Relaxed crystal structures

LiMn6Ge4Bi2 (P6/mmm), relaxed in r2SCAN:
{"group": "P6/mmm", "cell": {"a": 5.662, "c": 8.612}, "sites": [["Li", "1a", 0, 0, 0], ["Mn", "6i", 0.5, 0, 0.2788], ["Bi", "2c", "1/3", "2/3", 0], ["Ge", "2d", "1/3", "2/3", 0.5], ["Ge", "2e", 0, 0, 0.3449]]}

Li3Fe6Ge4 (P6/mmm), relaxed in r2SCAN:
{"group": "P6/mmm", "cell": {"a": 4.876, "c": 8.833}, "sites": [["Li", "1a", 0, 0, 0], ["Fe", "6i", 0.5, 0, 0.2286], ["Ge", "2c", "1/3", "2/3", 0], ["Li", "2d", "1/3", "2/3", 0.5], ["Ge", "2e", 0, 0, 0.3105]]}

Li3Fe6Ge4 (P6/mmm), relaxed in r2SCAN:
{"group": "P6/mmm", "cell": {"a": 4.94, "c": 8.984}, "sites": [["Li", "1a", 0, 0, 0], ["Fe", "6i", 0.5, 0, 0.2744], ["Li", "2c", "1/3", "2/3", 0], ["Ge", "2d", "1/3", "2/3", 0.5], ["Ge", "2e", 0, 0, 0.2665]]}

KLi2Fe6Ge4 (P6/mmm), relaxed in r2SCAN:
{"group": "P6/mmm", "cell": {"a": 4.998, "c": 9.459}, "sites": [["K", "1a", 0, 0, 0], ["Fe", "6i", 0.5, 0, 0.2846], ["Li", "2c", "1/3", "2/3", 0], ["Ge", "2d", "1/3", "2/3", 0.5], ["Ge", "2e", 0, 0, 0.2978]]}

NbFe6Au2Ge4 (P6/mmm), relaxed in r2SCAN:
{"group": "P6/mmm", "cell": {"a": 4.993, "c": 8.711}, "sites": [["Nb", "1a", 0, 0, 0], ["Fe", "6i", 0.5, 0, 0.2342], ["Ge", "2c", "1/3", "2/3", 0], ["Au", "2d", "1/3", "2/3", 0.5], ["Ge", "2e", 0, 0, 0.3095]]}

MgMn2Co6Ge4 (P6/mmm), relaxed in r2SCAN:
{"group": "P6/mmm", "cell": {"a": 4.882, "c": 8.432}, "sites": [["Mg", "1a", 0, 0, 0], ["Co", "6i", 0.5, 0, 0.2402], ["Ge", "2c", "1/3", "2/3", 0], ["Mn", "2d", "1/3", "2/3", 0.5], ["Ge", "2e", 0, 0, 0.3467]]}

MgFe2Ni6Ge4 (P6/mmm), relaxed in r2SCAN:
{"group": "P6/mmm", "cell": {"a": 4.882, "c": 8.069}, "sites": [["Mg", "1a", 0, 0, 0], ["Ni", "6i", 0.5, 0, 0.243], ["Ge", "2c", "1/3", "2/3", 0], ["Fe", "2d", "1/3", "2/3", 0.5], ["Ge", "2e", 0, 0, 0.3471]]}

MgFe2Cu6Ge4 (P6/mmm), relaxed in r2SCAN:
{"group": "P6/mmm", "cell": {"a": 4.903, "c": 8.66}, "sites": [["Mg", "1a", 0, 0, 0], ["Cu", "6i", 0.5, 0, 0.2462], ["Ge", "2c", "1/3", "2/3", 0], ["Fe", "2d", "1/3", "2/3", 0.5], ["Ge", "2e", 0, 0, 0.356]]}

LiFe2Ni6Ge4 (P6/mmm), relaxed in r2SCAN:
{"group": "P6/mmm", "cell": {"a": 4.861, "c": 8.03}, "sites": [["Li", "1a", 0, 0, 0], ["Ni", "6i", 0.5, 0, 0.2449], ["Ge", "2c", "1/3", "2/3", 0], ["Fe", "2d", "1/3", "2/3", 0.5], ["Ge", "2e", 0, 0, 0.3423]]}

LiFe2Pd6Ge4 (P6/mmm), relaxed in r2SCAN:
{"group": "P6/mmm", "cell": {"a": 5.396, "c": 8.224}, "sites": [["Li", "1a", 0, 0, 0], ["Pd", "6i", 0.5, 0, 0.2461], ["Ge", "2c", "1/3", "2/3", 0], ["Fe", "2d", "1/3", "2/3", 0.5], ["Ge", "2e", 0, 0, 0.3463]]}
